Relaxed structures: As in Ni

A learned potential found and relaxed each structure, and DFT relaxed its atoms further wherever its forces called for that.

Bulk Ni with one As atom (AsNi107), relaxed in r2SCAN:
108
Lattice="10.4352 0 0 0 10.4352 0 0 0 10.4352" pbc="T T T"
As 0.001 0.003 0.006
Ni 3.494 0.003 0.006
Ni 6.943 0.003 0.006
Ni 5.219 1.746 0.006
Ni 1.754 1.756 0.006
Ni 8.683 1.756 0.006
Ni 0.001 3.496 0.006
Ni 3.487 3.488 0.006
Ni 6.951 3.488 0.006
Ni 1.744 5.22 0.006
Ni 5.219 5.22 0.006
Ni 8.693 5.22 0.006
Ni 0.001 6.945 0.006
Ni 3.487 6.952 0.006
Ni 6.951 6.952 0.006
Ni 1.754 8.685 0.006
Ni 5.219 8.694 0.006
Ni 8.683 8.685 0.006
Ni 5.219 0.003 1.749
Ni 3.483 1.744 1.748
Ni 6.955 1.744 1.748
Ni 1.743 3.484 1.748
Ni 5.219 3.482 1.748
Ni 8.695 3.484 1.748
Ni 0.001 5.22 1.749
Ni 3.481 5.22 1.748
Ni 6.957 5.22 1.748
Ni 1.743 6.956 1.748
Ni 5.219 6.958 1.748
Ni 8.695 6.956 1.748
Ni 3.483 8.696 1.748
Ni 6.955 8.696 1.748
Ni 1.754 0.003 1.759
Ni 8.683 0.003 1.759
Ni 0.001 1.756 1.759
Ni 0.001 8.685 1.759
Ni 0.001 0.003 3.499
Ni 3.487 0.003 3.492
Ni 6.951 0.003 3.492
Ni 1.743 1.744 3.487
Ni 5.219 1.745 3.485
Ni 8.695 1.744 3.487
Ni 0.001 3.488 3.492
Ni 3.48 3.482 3.485
Ni 6.957 3.482 3.485
Ni 1.743 5.22 3.485
Ni 5.219 5.22 3.486
Ni 8.694 5.22 3.485
Ni 0.001 6.952 3.492
Ni 3.48 6.958 3.485
Ni 6.957 6.958 3.485
Ni 1.743 8.696 3.487
Ni 5.219 8.696 3.485
Ni 8.695 8.696 3.487
Ni 1.744 0.003 5.223
Ni 5.219 0.003 5.223
Ni 8.693 0.003 5.223
Ni 0.001 1.746 5.223
Ni 3.481 1.745 5.223
Ni 6.957 1.745 5.223
Ni 1.743 3.482 5.223
Ni 5.219 3.482 5.223
Ni 8.694 3.482 5.223
Ni 0.001 5.22 5.223
Ni 3.481 5.22 5.223
Ni 6.957 5.22 5.223
Ni 1.743 6.958 5.223
Ni 5.219 6.958 5.223
Ni 8.694 6.958 5.223
Ni 0.001 8.694 5.223
Ni 3.481 8.696 5.223
Ni 6.957 8.696 5.223
Ni 0.001 0.003 6.948
Ni 3.487 0.003 6.955
Ni 6.951 0.003 6.955
Ni 1.743 1.744 6.959
Ni 5.219 1.745 6.961
Ni 8.695 1.744 6.959
Ni 0.001 3.488 6.955
Ni 3.48 3.482 6.962
Ni 6.957 3.482 6.962
Ni 1.743 5.22 6.961
Ni 5.219 5.22 6.961
Ni 8.694 5.22 6.961
Ni 0.001 6.952 6.955
Ni 3.48 6.958 6.962
Ni 6.957 6.958 6.962
Ni 1.743 8.696 6.959
Ni 5.219 8.696 6.961
Ni 8.695 8.696 6.959
Ni 1.754 0.003 8.688
Ni 5.219 0.003 8.698
Ni 8.683 0.003 8.688
Ni 3.483 1.744 8.699
Ni 6.955 1.744 8.699
Ni 0.001 1.756 8.688
Ni 1.743 3.484 8.699
Ni 5.219 3.482 8.699
Ni 8.695 3.484 8.699
Ni 0.001 5.22 8.698
Ni 3.481 5.22 8.699
Ni 6.957 5.22 8.699
Ni 1.743 6.956 8.699
Ni 5.219 6.958 8.699
Ni 8.695 6.956 8.699
Ni 0.001 8.685 8.688
Ni 3.483 8.696 8.699
Ni 6.955 8.696 8.699

A periodic bicrystal of Ni with high-angle grain boundaries, with one As atom (AsNi87), relaxed in r2SCAN:
88
Lattice="6.9568 0 0 0 7.7779 0 -0.029 1.4908 17.7698" pbc="T T T"
Ni 1.759 2.052 0.848
Ni 5.221 2.052 0.849
Ni 0.011 5.984 0.835
Ni 3.49 5.951 0.823
As 0.013 3.64 1.331
Ni 3.49 3.627 1.377
Ni 1.762 7.503 1.377
Ni 5.218 7.503 1.377
Ni 0.007 1.153 2.502
Ni 3.486 1.221 2.484
Ni 1.795 5.153 2.493
Ni 5.175 5.154 2.495
Ni 0.002 3.548 3.521
Ni 3.481 3.555 3.56
Ni 1.75 7.455 3.564
Ni 5.212 7.456 3.564
Ni 1.75 1.998 4.148
Ni 5.212 1.998 4.149
Ni 0.003 5.898 4.148
Ni 3.481 5.889 4.15
Ni 0.002 0.463 4.964
Ni 3.48 0.457 4.973
Ni 1.74 4.345 4.964
Ni 5.22 4.345 4.964
Ni 0.001 2.764 5.767
Ni 3.479 2.76 5.782
Ni 1.739 6.647 5.781
Ni 5.22 6.647 5.781
Ni 1.738 1.215 6.525
Ni 5.22 1.215 6.525
Ni 0 5.101 6.521
Ni 3.479 5.104 6.525
Ni 1.738 3.552 7.293
Ni 5.219 3.551 7.293
Ni 0 7.44 7.294
Ni 3.478 7.441 7.295
Ni -0.001 1.991 8.091
Ni 3.477 1.99 8.095
Ni 1.738 5.878 8.093
Ni 5.216 5.878 8.093
Ni -0.002 4.327 8.865
Ni 3.477 4.325 8.865
Ni 1.737 8.216 8.867
Ni 5.216 8.216 8.867
Ni 1.736 2.784 9.607
Ni 5.216 2.784 9.607
Ni -0.002 6.672 9.608
Ni 3.476 6.673 9.607
Ni -0.003 1.197 10.423
Ni 3.475 1.197 10.423
Ni 1.736 5.086 10.422
Ni 5.215 5.086 10.422
Ni -0.004 3.55 11.257
Ni 3.474 3.549 11.257
Ni 1.735 7.439 11.259
Ni 5.213 7.439 11.259
Ni 1.735 1.986 11.822
Ni 5.214 1.986 11.822
Ni -0.004 5.875 11.822
Ni 3.475 5.874 11.82
Ni 1.73 4.356 12.903
Ni 5.21 4.356 12.903
Ni -0.008 8.243 12.906
Ni 3.47 8.247 12.905
Ni 1.725 1.998 14.001
Ni 5.205 1.998 14.001
Ni -0.013 5.884 14.001
Ni 3.465 5.884 13.997
Ni -0.013 3.556 14.534
Ni 3.466 3.553 14.536
Ni 1.729 7.443 14.54
Ni 5.203 7.444 14.54
Ni 1.73 5.092 15.388
Ni 5.199 5.092 15.389
Ni -0.014 8.988 15.393
Ni 3.464 8.988 15.396
Ni 1.729 2.792 16.222
Ni 5.198 2.792 16.223
Ni -0.015 6.691 16.211
Ni 3.464 6.689 16.209
Ni -0.015 4.309 16.899
Ni 3.463 4.324 16.916
Ni 1.726 8.22 16.915
Ni 5.2 8.22 16.915
Ni -0.016 2.005 17.739
Ni 3.462 2.014 17.747
Ni 1.738 5.916 17.734
Ni 5.187 5.916 17.735

A periodic bicrystal of Ni with high-angle grain boundaries, with one As atom (AsNi87), relaxed in r2SCAN:
88
Lattice="6.9568 0 0 0 7.7779 0 -0.029 1.4908 17.7698" pbc="T T T"
Ni 1.751 2.045 0.854
Ni 5.228 2.045 0.853
Ni 0.011 5.929 0.854
Ni 3.49 5.932 0.851
Ni 0.012 3.602 1.386
Ni 3.49 3.6 1.378
Ni 1.75 7.491 1.38
Ni 5.23 7.49 1.379
Ni 0.007 1.221 2.484
Ni 3.486 1.219 2.48
Ni 1.747 5.11 2.48
Ni 5.225 5.11 2.48
Ni 0.003 3.573 3.563
Ni 3.481 3.572 3.556
Ni 1.741 7.463 3.558
Ni 5.221 7.463 3.558
Ni 1.743 2.011 4.127
Ni 5.22 2.011 4.127
Ni 0.003 5.9 4.126
Ni 3.481 5.9 4.125
Ni 0.002 0.472 4.959
Ni 3.48 0.472 4.958
Ni 1.742 4.361 4.958
Ni 5.219 4.361 4.958
Ni 0.001 2.772 5.775
Ni 3.48 2.773 5.772
Ni 1.74 6.662 5.772
Ni 5.219 6.662 5.772
Ni 1.74 1.228 6.515
Ni 5.218 1.228 6.515
Ni 0.001 5.118 6.513
Ni 3.479 5.119 6.512
Ni 1.739 3.564 7.284
Ni 5.218 3.564 7.284
Ni 0 7.453 7.286
Ni 3.478 7.453 7.287
Ni -0.001 2 8.087
Ni 3.477 1.999 8.086
Ni 1.738 5.891 8.084
Ni 5.217 5.891 8.084
Ni 3.477 4.339 8.848
Ni -0.001 4.337 8.853
Ni 1.737 8.224 8.859
Ni 5.217 8.224 8.859
Ni 1.736 2.792 9.596
Ni 5.217 2.792 9.596
Ni -0.002 6.68 9.599
Ni 3.476 6.68 9.6
Ni -0.003 1.2 10.414
Ni 3.475 1.202 10.416
Ni 1.736 5.096 10.41
Ni 5.215 5.096 10.409
Ni -0.004 3.553 11.24
Ni 3.475 3.556 11.208
Ni 1.733 7.442 11.256
Ni 5.215 7.442 11.256
Ni 1.734 1.985 11.811
Ni 5.215 1.985 11.811
Ni -0.004 5.882 11.817
Ni 3.475 5.882 11.816
Ni 1.703 4.351 12.876
Ni 5.238 4.352 12.875
Ni 3.47 8.235 12.893
Ni -0.008 8.267 12.908
Ni 1.742 2.003 14.008
Ni 5.189 2.003 14.008
Ni -0.013 5.886 13.997
Ni 3.465 5.915 14.006
As 3.466 3.577 14.487
Ni 1.719 7.442 14.546
Ni 5.212 7.442 14.546
Ni -0.013 3.549 14.558
Ni 1.702 5.102 15.421
Ni 5.226 5.102 15.42
Ni 3.464 8.934 15.429
Ni -0.014 8.97 15.402
Ni -0.015 6.671 16.235
Ni 3.463 6.657 16.249
Ni 1.7 2.763 16.264
Ni 5.226 2.763 16.263
Ni -0.016 4.31 16.943
Ni 3.463 4.298 16.922
Ni 1.715 8.185 16.93
Ni 5.21 8.185 16.93
Ni -0.017 1.992 17.767
Ni 3.462 1.994 17.766
Ni 1.719 5.886 17.765
Ni 5.204 5.886 17.765

A periodic bicrystal of Ni with high-angle grain boundaries, with one As atom (AsNi87), relaxed in r2SCAN:
88
Lattice="6.9568 0 0 0 7.7779 0 -0.029 1.4908 17.7698" pbc="T T T"
Ni 3.49 0.511 0.004
Ni 3.489 5.935 0.849
Ni 1.749 2.046 0.853
Ni 5.229 2.046 0.852
Ni 0.01 5.933 0.851
Ni 0.011 3.604 1.378
Ni 3.489 3.606 1.376
Ni 1.748 7.493 1.384
Ni 5.231 7.492 1.384
Ni 0.007 1.226 2.477
Ni 3.485 1.224 2.475
Ni 1.748 5.114 2.476
Ni 5.222 5.114 2.476
Ni 0.003 3.581 3.555
Ni 3.482 3.583 3.555
Ni 1.742 7.469 3.559
Ni 5.221 7.469 3.559
Ni 1.743 2.019 4.12
Ni 5.221 2.019 4.12
Ni 0.004 5.907 4.121
Ni 3.482 5.907 4.124
Ni 0.003 0.479 4.955
Ni 3.481 0.481 4.954
Ni 1.741 4.37 4.952
Ni 5.221 4.37 4.952
Ni 0.002 2.781 5.767
Ni 3.48 2.781 5.767
Ni 1.742 6.668 5.772
Ni 5.219 6.668 5.772
Ni 1.74 1.236 6.507
Ni 5.22 1.236 6.507
Ni 0.001 5.125 6.511
Ni 3.48 5.126 6.513
Ni 1.739 3.573 7.279
Ni 5.219 3.573 7.279
Ni 0.001 7.461 7.28
Ni 3.479 7.461 7.281
Ni 0 2.009 8.079
Ni 3.479 2.011 8.069
Ni 1.738 5.896 8.086
Ni 5.219 5.896 8.087
Ni 1.737 8.234 8.844
Ni 5.219 8.234 8.844
Ni 0 4.342 8.851
Ni 3.478 4.342 8.852
Ni 1.738 2.798 9.592
Ni 5.217 2.798 9.591
Ni -0.001 6.684 9.595
Ni 3.478 6.684 9.593
Ni -0.001 1.211 10.401
Ni 3.477 1.229 10.381
Ni 1.733 5.093 10.415
Ni 5.22 5.093 10.415
Ni -0.002 3.561 11.238
Ni 3.475 3.56 11.233
Ni 1.723 7.442 11.221
Ni 5.228 7.443 11.22
Ni 1.723 2.009 11.82
Ni 5.231 2.011 11.818
Ni -0.003 5.88 11.826
Ni 3.476 5.869 11.817
Ni 1.728 4.347 12.91
Ni 5.211 4.347 12.91
As 3.47 8.173 12.914
Ni -0.009 8.255 12.909
Ni 1.715 1.986 14.014
Ni 5.21 1.984 14.012
Ni 3.463 5.841 14.02
Ni -0.014 5.855 14.007
Ni -0.015 3.53 14.558
Ni 3.464 3.533 14.569
Ni 1.712 7.413 14.577
Ni 5.216 7.413 14.576
Ni 1.719 5.065 15.41
Ni 5.207 5.066 15.41
Ni -0.016 8.962 15.421
Ni 3.462 8.98 15.448
Ni 1.722 2.767 16.247
Ni 5.202 2.766 16.246
Ni -0.017 6.653 16.24
Ni 3.462 6.652 16.245
Ni -0.017 4.298 16.932
Ni 3.462 4.298 16.932
Ni 1.718 8.19 16.939
Ni 5.204 8.19 16.939
Ni -0.018 1.998 17.762
Ni 1.72 5.885 17.755
Ni 5.201 5.885 17.755

A periodic bicrystal of Ni with high-angle grain boundaries, with one As atom (AsNi88), relaxed in r2SCAN:
89
Lattice="6.9568 0 0 0 7.7779 0 -0.029 1.4908 17.7698" pbc="T T T"
Ni 0.013 0.519 0.026
Ni 3.495 0.519 0.026
Ni 1.754 4.405 0.039
Ni 5.232 4.404 0.013
Ni 1.753 2.059 0.868
Ni 5.231 2.057 0.871
Ni 0.011 5.95 0.9
Ni 3.494 5.95 0.9
Ni 0.007 3.61 1.394
Ni 3.5 3.61 1.394
Ni 1.753 7.513 1.4
Ni 5.232 7.526 1.427
Ni 0.014 1.239 2.487
Ni 3.483 1.239 2.487
Ni 1.748 5.115 2.492
Ni 5.227 5.115 2.491
Ni 0.007 3.594 3.559
Ni 3.48 3.594 3.559
Ni 1.743 7.477 3.56
Ni 5.221 7.476 3.578
Ni 1.744 2.03 4.109
Ni 5.222 2.033 4.101
Ni 0.005 5.916 4.115
Ni 3.483 5.916 4.115
Ni 0.007 0.49 4.941
Ni 3.478 0.49 4.941
Ni 5.221 4.374 4.945
Ni 1.743 4.376 4.95
Ni 0.004 2.786 5.752
Ni 3.479 2.786 5.753
Ni 1.742 6.669 5.754
Ni 5.22 6.668 5.763
Ni 1.741 1.241 6.481
Ni 5.22 1.247 6.458
Ni -0.001 5.124 6.491
Ni 3.483 5.124 6.491
Ni 0.003 7.461 7.245
Ni 3.478 7.461 7.246
Ni 1.74 3.57 7.265
Ni 5.219 3.569 7.26
Ni -0.001 2.009 8.044
Ni 3.48 2.009 8.044
Ni 1.74 5.888 8.039
Ni 5.218 5.893 8.064
Ni 5.218 8.247 8.748
Ni 3.493 4.331 8.821
Ni 6.941 4.33 8.821
Ni 1.739 8.235 8.796
Ni 0.023 6.679 9.536
Ni 3.454 6.678 9.537
Ni 1.738 2.776 9.566
Ni 5.217 2.784 9.578
Ni 1.737 5.051 10.304
Ni 0.011 1.221 10.355
Ni 3.464 1.221 10.356
Ni 5.216 5.074 10.388
Ni 5.217 7.505 10.976
Ni 0.014 3.52 11.206
Ni 3.458 3.519 11.205
Ni 1.737 7.47 11.154
Ni 1.737 1.978 11.814
Ni 5.215 1.979 11.809
Ni 0.139 5.841 11.772
Ni 3.332 5.839 11.771
Ni 5.21 4.158 12.914
Ni 1.732 4.29 12.918
As 5.211 6.475 12.893
Ni 0.043 8.267 12.908
Ni 3.421 8.267 12.912
Ni 1.728 1.962 14.021
Ni 5.206 1.967 14.023
Ni 0.11 5.827 14.069
Ni 3.348 5.829 14.068
Ni 0.006 3.499 14.6
Ni 3.451 3.5 14.599
Ni 1.728 7.446 14.64
Ni 5.205 7.479 14.823
Ni 5.205 5.055 15.442
Ni 1.728 5.042 15.518
Ni -0.001 8.98 15.469
Ni 3.455 8.98 15.47
Ni 1.726 2.762 16.273
Ni 5.205 2.761 16.261
Ni 0.007 6.66 16.307
Ni 3.445 6.66 16.307
Ni 3.481 4.298 16.961
Ni 6.928 4.298 16.961
Ni 1.726 8.2 16.983
Ni 5.204 8.209 17.037

A periodic bicrystal of Ni with high-angle grain boundaries, with one As atom (AsNi95), relaxed in r2SCAN:
96
Lattice="7.3788 0 0 0 7.3788 0 0 0 19.0574" pbc="T T T"
Ni 0.615 0.83 0.329
Ni 3.077 0.83 0.329
Ni 5.535 0.827 0.321
Ni 1.846 2.919 0.879
Ni 4.307 2.914 0.884
Ni 6.764 2.914 0.884
Ni 0.614 4.95 1.477
Ni 3.078 4.95 1.477
Ni 5.535 4.943 1.477
Ni 1.846 6.979 2.081
Ni 4.303 6.974 2.068
Ni 6.767 6.974 2.068
Ni 0.629 1.677 2.587
Ni 3.063 1.677 2.587
Ni 5.535 1.662 2.575
Ni 1.846 3.741 3.201
Ni 4.3 3.743 3.221
Ni 6.77 3.743 3.221
Ni 5.535 5.765 3.842
Ni 0.623 5.735 3.857
Ni 3.069 5.735 3.857
Ni 1.846 0.461 4.357
Ni 4.283 0.455 4.353
Ni 6.787 0.455 4.353
Ni 0.645 2.467 4.846
Ni 3.047 2.467 4.846
As 5.535 2.425 4.856
Ni 1.846 6.144 5.907
Ni 4.306 6.136 5.907
Ni 6.764 6.136 5.907
Ni 5.535 4.139 6.385
Ni 0.629 4.153 6.418
Ni 3.063 4.153 6.418
Ni 1.846 2.024 6.909
Ni 4.286 2.023 6.913
Ni 6.784 2.023 6.913
Ni 0.615 0.023 7.545
Ni 3.077 0.023 7.545
Ni 5.535 0.013 7.555
Ni 4.307 5.345 8.165
Ni 6.764 5.345 8.165
Ni 1.846 5.354 8.166
Ni 0.616 3.278 8.685
Ni 3.075 3.278 8.685
Ni 5.535 3.275 8.678
Ni 1.846 1.244 9.277
Ni 4.307 1.244 9.276
Ni 6.763 1.244 9.276
Ni 0.615 6.588 9.871
Ni 3.076 6.588 9.871
Ni 5.535 6.585 9.874
Ni 1.846 4.507 10.429
Ni 4.306 4.504 10.429
Ni 6.764 4.504 10.429
Ni 0.616 2.468 11.019
Ni 3.075 2.468 11.019
Ni 5.535 2.468 11.017
Ni 1.846 0.438 11.618
Ni 4.305 0.439 11.617
Ni 6.765 0.439 11.617
Ni 0.616 5.747 12.135
Ni 3.076 5.747 12.135
Ni 5.535 5.745 12.136
Ni 1.846 3.685 12.751
Ni 4.305 3.685 12.751
Ni 6.765 3.685 12.751
Ni 0.616 1.684 13.389
Ni 3.075 1.684 13.389
Ni 5.535 1.684 13.387
Ni 1.846 6.949 13.897
Ni 4.306 6.949 13.897
Ni 6.765 6.949 13.897
Ni 0.616 4.959 14.378
Ni 3.076 4.959 14.378
Ni 5.535 4.958 14.379
Ni 1.846 1.277 15.432
Ni 4.306 1.278 15.431
Ni 6.765 1.278 15.431
Ni 0.616 3.266 15.92
Ni 3.075 3.266 15.92
Ni 5.535 3.267 15.923
Ni 1.846 5.388 16.417
Ni 4.305 5.386 16.419
Ni 6.765 5.386 16.419
Ni 0.617 0.007 17.063
Ni 3.075 0.007 17.063
Ni 5.535 0.008 17.06
Ni 1.846 2.068 17.678
Ni 4.305 2.068 17.678
Ni 6.766 2.068 17.678
Ni 0.616 4.143 18.193
Ni 3.076 4.143 18.193
Ni 5.535 4.143 18.196
Ni 1.846 6.17 18.799
Ni 4.306 6.17 18.79
Ni 6.765 6.17 18.79

A periodic bicrystal of Ni with high-angle grain boundaries, with one As atom (AsNi95), relaxed in r2SCAN:
96
Lattice="7.3788 0 0 0 7.3788 0 0 0 19.0574" pbc="T T T"
Ni 0.616 0.847 0.354
Ni 3.08 0.844 0.356
Ni 5.531 0.844 0.356
Ni 1.844 2.936 0.903
Ni 4.305 2.93 0.899
Ni 6.767 2.936 0.903
Ni 0.616 4.974 1.498
Ni 3.074 4.968 1.491
Ni 5.537 4.968 1.491
Ni 1.846 6.998 2.095
Ni 4.305 6.994 2.095
Ni 6.765 6.998 2.095
Ni 0.616 1.688 2.61
Ni 3.075 1.688 2.61
Ni 5.536 1.688 2.61
Ni 1.846 3.747 3.227
Ni 4.305 3.747 3.224
Ni 6.765 3.747 3.227
Ni 0.616 5.747 3.855
Ni 3.076 5.748 3.856
Ni 5.535 5.748 3.856
Ni 1.846 0.477 4.378
Ni 4.305 0.477 4.377
Ni 6.765 0.477 4.378
Ni 3.076 2.467 4.85
Ni 5.535 2.467 4.85
Ni 0.616 2.468 4.85
Ni 1.846 6.128 5.899
Ni 4.305 6.128 5.9
Ni 6.765 6.128 5.899
Ni 0.616 4.142 6.4
Ni 3.075 4.142 6.399
Ni 5.536 4.142 6.399
Ni 1.846 2.015 6.886
Ni 4.305 2.016 6.886
Ni 6.765 2.015 6.886
Ni 0.616 0.014 7.532
Ni 3.076 0.015 7.529
Ni 5.535 0.015 7.529
Ni 1.846 5.335 8.152
Ni 4.305 5.334 8.15
Ni 6.765 5.335 8.152
Ni 0.616 3.257 8.665
Ni 3.075 3.257 8.665
Ni 5.536 3.257 8.665
Ni 1.846 1.224 9.26
Ni 4.305 1.226 9.259
Ni 6.765 1.224 9.26
Ni 0.616 6.566 9.863
Ni 3.077 6.569 9.856
Ni 5.534 6.569 9.856
Ni 1.845 4.487 10.412
Ni 4.305 4.484 10.413
Ni 6.766 4.487 10.412
Ni 0.616 2.444 10.996
Ni 3.076 2.444 10.998
Ni 5.534 2.444 10.998
Ni 1.849 0.409 11.601
Ni 4.305 0.415 11.603
Ni 6.762 0.409 11.601
Ni 0.616 5.717 12.138
Ni 3.075 5.726 12.121
Ni 5.536 5.726 12.121
Ni 1.851 3.656 12.719
Ni 4.305 3.654 12.732
Ni 6.76 3.656 12.719
Ni 0.616 1.623 13.333
Ni 3.077 1.652 13.368
Ni 5.534 1.652 13.368
Ni 1.843 6.921 13.901
Ni 4.305 6.939 13.9
Ni 6.768 6.921 13.901
Ni 0.616 4.883 14.389
Ni 3.09 4.939 14.352
Ni 5.521 4.939 14.352
Ni 1.849 1.273 15.424
Ni 4.305 1.296 15.433
Ni 6.762 1.273 15.424
Ni 3.097 3.299 15.947
Ni 5.514 3.299 15.947
As 0.616 3.245 15.97
Ni 4.305 5.429 16.405
Ni 1.869 5.463 16.401
Ni 6.742 5.463 16.401
Ni 0.616 0.027 17.082
Ni 3.082 0.042 17.083
Ni 5.529 0.042 17.083
Ni 1.859 2.081 17.719
Ni 4.305 2.08 17.698
Ni 6.752 2.081 17.719
Ni 0.616 4.186 18.204
Ni 3.086 4.177 18.214
Ni 5.525 4.177 18.214
Ni 1.847 6.199 18.808
Ni 4.305 6.197 18.805
Ni 6.764 6.199 18.808

A periodic bicrystal of Ni with high-angle grain boundaries, with one As atom (AsNi95), relaxed in r2SCAN:
96
Lattice="7.3788 0 0 0 7.3788 0 0 0 19.0574" pbc="T T T"
Ni 0.617 0.823 0.33
Ni 3.075 0.823 0.33
Ni 5.535 0.824 0.325
Ni 1.846 2.908 0.886
Ni 4.304 2.907 0.885
Ni 6.766 2.907 0.885
Ni 0.617 4.942 1.48
Ni 3.075 4.942 1.48
Ni 5.535 4.939 1.475
Ni 1.846 6.972 2.081
Ni 4.306 6.969 2.068
Ni 6.764 6.969 2.068
Ni 0.62 1.668 2.593
Ni 3.072 1.668 2.593
Ni 5.535 1.671 2.584
Ni 1.846 3.727 3.215
Ni 4.304 3.725 3.212
Ni 6.767 3.725 3.212
Ni 5.535 5.726 3.849
Ni 0.614 5.729 3.852
Ni 3.078 5.729 3.852
Ni 4.303 0.465 4.32
Ni 6.767 0.465 4.32
Ni 1.846 0.462 4.367
Ni 0.617 2.454 4.847
Ni 3.075 2.454 4.847
Ni 5.535 2.455 4.834
Ni 1.846 6.13 5.903
Ni 4.307 6.148 5.894
Ni 6.763 6.148 5.894
Ni 5.535 4.147 6.381
Ni 0.621 4.151 6.395
Ni 3.07 4.151 6.395
Ni 1.846 2.04 6.899
Ni 4.302 2.057 6.9
Ni 6.769 2.057 6.9
Ni 0.636 0.032 7.547
Ni 3.056 0.032 7.547
As 5.535 0.059 7.52
Ni 1.846 5.349 8.157
Ni 4.291 5.329 8.163
Ni 6.779 5.329 8.163
Ni 0.623 3.275 8.682
Ni 3.069 3.275 8.682
Ni 5.535 3.291 8.687
Ni 1.846 1.255 9.279
Ni 4.293 1.256 9.299
Ni 6.777 1.256 9.299
Ni 0.625 6.585 9.879
Ni 3.067 6.585 9.879
Ni 5.535 6.584 9.871
Ni 1.846 4.509 10.427
Ni 4.306 4.505 10.431
Ni 6.765 4.505 10.431
Ni 0.618 2.477 11.028
Ni 3.073 2.477 11.028
Ni 5.535 2.473 11.027
Ni 1.846 0.444 11.619
Ni 4.306 0.443 11.62
Ni 6.764 0.443 11.62
Ni 0.614 5.748 12.138
Ni 3.078 5.748 12.138
Ni 5.535 5.746 12.141
Ni 1.846 3.689 12.753
Ni 4.306 3.689 12.761
Ni 6.764 3.689 12.761
Ni 0.616 1.688 13.394
Ni 3.075 1.688 13.394
Ni 5.535 1.687 13.392
Ni 1.846 6.953 13.896
Ni 4.306 6.952 13.895
Ni 6.765 6.952 13.895
Ni 0.618 4.965 14.384
Ni 3.074 4.965 14.384
Ni 5.535 4.964 14.384
Ni 1.846 1.274 15.435
Ni 4.305 1.274 15.434
Ni 6.765 1.274 15.434
Ni 0.617 3.264 15.92
Ni 3.075 3.264 15.92
Ni 5.535 3.264 15.92
Ni 1.846 5.381 16.424
Ni 4.306 5.38 16.424
Ni 6.765 5.38 16.424
Ni 0.616 0.003 17.063
Ni 3.076 0.003 17.063
Ni 5.535 0.002 17.061
Ni 1.846 2.063 17.68
Ni 4.305 2.063 17.679
Ni 6.766 2.063 17.679
Ni 0.617 4.137 18.197
Ni 3.075 4.137 18.197
Ni 5.535 4.135 18.196
Ni 1.846 6.166 18.796
Ni 4.305 6.166 18.793
Ni 6.765 6.166 18.793

A periodic bicrystal of Ni with high-angle grain boundaries, with one As atom (AsNi99), relaxed in r2SCAN:
100
Lattice="7.3788 -2.4596 0 2.4596 7.3788 0 0 0 17.9104" pbc="T T T"
Ni 7.336 -2.43 0.019
Ni 2.409 0.04 0.025
Ni 4.896 0.033 0.021
Ni 7.328 0.016 0.018
Ni 2.425 2.477 0.02
Ni 4.879 2.489 0.023
Ni 7.332 2.497 0.018
Ni 4.865 4.932 0.025
Ni 7.349 4.931 0.021
Ni 2.43 4.95 0.019
Ni 3.651 -1.21 1.711
Ni 8.569 1.249 1.713
Ni 6.124 -1.221 1.778
Ni 1.175 1.246 1.778
Ni 3.669 1.268 1.77
Ni 6.101 1.271 1.77
Ni 3.663 3.696 1.779
Ni 6.097 3.705 1.778
Ni 8.588 3.727 1.771
Ni 3.639 6.189 1.769
Ni 2.484 0.024 3.437
Ni 4.876 -0.03 3.439
Ni 7.404 2.484 3.438
Ni 2.418 4.888 3.442
Ni 7.328 0.088 3.461
Ni 2.369 2.474 3.461
Ni 7.289 4.936 3.46
Ni 4.87 5.007 3.458
Ni 7.362 -2.437 3.665
Ni 4.903 2.483 3.664
Ni 3.713 -1.214 5.32
Ni 1.253 3.705 5.319
Ni 7.147 -0.777 5.546
Ni 1.715 0.297 5.541
Ni 5.258 0.789 5.518
Ni 3.278 2.188 5.527
Ni 6.636 2.756 5.544
Ni 4.686 4.143 5.541
Ni 8.198 4.649 5.527
Ni 2.795 5.71 5.521
Ni 5.433 -0.979 7.207
Ni 3.494 0.484 7.203
Ni 6.948 1.001 7.213
Ni 1.514 1.997 7.216
Ni 8.412 2.945 7.205
Ni 2.974 3.94 7.203
Ni 6.432 4.457 7.212
Ni 4.49 5.92 7.21
Ni 0.043 0.003 7.274
Ni 4.961 2.463 7.268
Ni 3.731 -1.222 8.96
Ni 7.171 -0.715 8.953
Ni 1.787 0.258 8.963
Ni 5.207 0.729 8.962
Ni 3.236 2.219 8.957
Ni 6.697 2.725 8.957
Ni 1.28 3.699 8.959
Ni 4.712 4.201 8.961
Ni 8.146 4.678 8.962
Ni 2.756 5.642 8.957
Ni 2.511 7.356 10.641
Ni 5.426 -0.987 10.722
Ni 3.498 0.484 10.73
Ni 6.947 1.018 10.692
Ni 1.532 2.006 10.707
Ni 4.958 2.456 10.66
Ni 8.415 2.941 10.714
Ni 2.983 3.941 10.721
Ni 6.437 4.449 10.716
Ni 4.499 5.912 10.711
As 7.162 -0.8 12.374
Ni 1.739 0.271 12.398
Ni 5.265 0.786 12.444
Ni 3.29 2.183 12.423
Ni 6.634 2.755 12.394
Ni 4.696 4.138 12.391
Ni 8.191 4.611 12.43
Ni 2.811 5.69 12.419
Ni 3.705 -1.221 12.627
Ni 1.283 3.733 12.621
Ni 7.358 -2.453 14.293
Ni 4.903 2.488 14.288
Ni 7.307 0.091 14.443
Ni 2.478 0.031 14.526
Ni 4.837 -0.014 14.541
Ni 2.386 2.482 14.501
Ni 7.402 2.506 14.503
Ni 2.412 4.895 14.511
Ni 7.268 4.949 14.5
Ni 4.857 5.015 14.483
Ni 6.117 -1.215 16.174
Ni 8.561 1.248 16.226
Ni 1.17 1.252 16.172
Ni 3.66 1.275 16.197
Ni 6.099 1.278 16.179
Ni 3.663 3.705 16.177
Ni 6.093 3.707 16.177
Ni 8.586 3.729 16.18
Ni 3.636 6.192 16.186
Ni 3.639 -1.212 16.252
